Relaxed surfaces of Ca3As4 (Fdd2)

Miller indices refer to the conventional cell with roughly a = 14.3 Å, b = 16.9 Å, c = 5.6 Å. A slab's termination, or an adsorbate's site, needn't be the most stable one. Unless it was free, the lattice is the bulk crystal's, which may come from another functional.

A (100) slab (16 As and 12 Ca atoms), relaxed in r2SCAN+rVV10 with the first 10 atoms held:
28
Lattice="5.686 0 0 -2.843 8.4438 0 0 0 28.2331" pbc="T T F"
Ca 2.81 0 12.336
Ca 3.059 5.624 12.271
Ca 0.216 2.82 12.401
As 0.174 5.593 13.52
As 2.791 8.358 13.602
As 4.212 4.136 14.632
As 1.595 1.371 14.713
Ca -1.206 7.042 15.832
Ca 1.389 4.222 15.897
Ca 4.48 1.402 15.962
As 1.302 4.59 7.732
As 3.943 1.679 8.54
Ca 4.144 4.503 8.57
Ca 1.14 1.717 8.799
Ca 1.376 7.204 8.97
As -1.399 7.161 9.922
As 1.334 4.366 10.161
As 3.26 2.625 10.774
As 5.581 0.156 11.145
As 4.16 4.378 17.088
As 1.838 6.847 17.459
As 2.756 0.144 18.072
As 0.023 2.939 18.311
Ca 2.798 2.982 19.264
Ca -0.281 5.939 19.434
Ca 5.566 0.281 19.663
As 2.521 5.901 19.693
As 2.724 0.369 20.501

A (111) slab (24 As and 18 Ca atoms), relaxed in r2SCAN+rVV10 with the first 17 atoms held:
42
Lattice="7.668 0 0 1.0541 8.847 0 0 0 29.5246" pbc="T T F"
Ca 0.012 0.009 11.934
Ca 3.694 1.286 12.55
As 2.678 4.266 12.755
As 1.035 2.542 13.387
As 5.029 3.822 13.599
Ca 7.648 5.301 13.856
As 6.512 8.131 13.964
Ca 3.814 6.654 14.279
As 1.195 8.016 14.911
As 3.815 0.341 15.465
Ca 6.474 1.851 15.493
Ca 2.792 3.251 15.715
As 5.45 4.632 15.888
As 1.616 6.046 16.33
Ca 6.626 7.28 16.975
Ca 2.64 8.557 17.59
As 0.57 2.69 17.795
As 4.826 5.855 7.616
Ca 5.744 3.024 7.77
As 3.219 4.159 8.358
As 7.128 5.486 8.572
As 7.565 0.851 8.855
Ca 2.143 6.826 8.927
Ca 5.978 8.107 9.406
As 2.275 0.727 9.771
As 5.917 1.867 10.429
Ca 0.976 3.412 10.358
Ca 4.928 4.857 10.702
As 7.625 6.158 10.948
As 3.717 7.655 11.327
As 6.646 0.928 18.498
As 2.903 2.281 18.596
Ca 5.554 3.726 18.851
As 4.429 6.555 18.992
Ca 1.645 5.137 19.385
As 6.751 6.491 20.104
Ca 4.306 0.299 20.292
Ca 0.719 1.721 20.713
As 2.882 7.591 20.666
As 3.321 2.972 20.92
As 7.119 4.437 21.388
Ca 4.503 5.484 21.822

A (101) slab (32 As and 24 Ca atoms), relaxed in r2SCAN+rVV10 with the first 18 atoms held:
56
Lattice="7.668 0 0 0 16.8876 0 0 0 26.0688" pbc="T T F"
As 5.029 4.136 11.089
As 1.195 8.53 11.089
As 1.035 2.851 11.268
As 4.869 9.814 11.268
As 1.624 12.752 12.791
As 5.458 16.801 12.791
As 5.45 5.593 13.031
As 1.616 7.073 13.031
Ca 2.792 4.222 13.278
Ca 6.626 8.444 13.278
Ca 6.474 2.82 13.485
Ca 2.64 9.846 13.485
Ca 6.594 14.068 13.533
Ca 2.76 15.485 13.533
As 0.14 0.086 13.729
As 3.974 12.579 13.729
As 3.815 1.371 13.909
As 7.649 11.295 13.909
As 3.773 12.749 7.408
As 7.607 16.804 7.408
Ca 0.891 2.543 8.373
Ca 4.725 10.122 8.373
As 6.081 12.706 8.416
Ca 1.119 14.061 8.366
Ca 4.953 15.492 8.366
As 2.247 16.848 8.416
As 6.021 1.335 8.629
As 2.187 11.331 8.629
As 2.676 4.303 10.091
As 6.51 8.363 10.091
As 6.604 14.02 10.491
As 2.77 15.533 10.491
Ca 3.901 12.736 10.64
Ca 0.067 16.818 10.64
Ca 3.77 1.412 10.726
Ca 7.604 11.254 10.726
Ca 0.001 5.655 11.03
Ca 3.835 7.01 11.03
As 0.54 4.322 15.397
As 4.374 8.343 15.397
As 4.402 14 15.727
As 0.568 15.553 15.727
Ca 5.618 0.001 15.845
Ca 1.784 12.664 15.845
Ca 1.503 1.439 15.926
Ca 5.337 11.227 15.926
Ca 5.408 5.539 16.208
Ca 1.574 7.126 16.208
As 2.841 4.014 16.433
As 6.675 8.651 16.433
As 6.656 2.815 16.67
As 2.822 9.851 16.67
As 3.176 5.504 18.317
As 7.01 7.161 18.317
Ca 0.523 4.531 18.421
Ca 4.357 8.134 18.421

A (010) slab (16 As and 12 Ca atoms), relaxed in r2SCAN+rVV10:
28
Lattice="5.686 0 0 -2.843 7.1215 0 0 0 30.49" pbc="T T F"
As 1.514 2.42 7.518
Ca 4.35 3.34 7.653
As 2.855 5.821 8.604
Ca 2.822 0.073 9.003
As 0.017 1.149 8.991
As -1.266 4.764 10.243
Ca 1.611 3.553 10.296
Ca -2.589 7.064 11.723
As 3.042 1.236 11.775
As 1.38 4.866 13.038
Ca 4.243 3.597 13.126
As 1.374 2.332 13.217
Ca 3.074 0.104 14.54
As 3.03 5.973 14.501
As 4.452 2.412 15.989
Ca 1.652 3.665 15.95
As -0.047 5.893 17.273
Ca 5.664 0.036 17.364
As 2.802 1.306 17.452
As 1.62 4.797 18.715
Ca -1.168 3.503 18.767
As 0.156 1.203 20.247
Ca 0.189 7.114 20.194
Ca 1.4 3.634 21.487
As -1.405 4.71 21.499
As 4.276 2.26 21.886
Ca 2.928 6.901 22.837
As 0.093 5.981 22.972
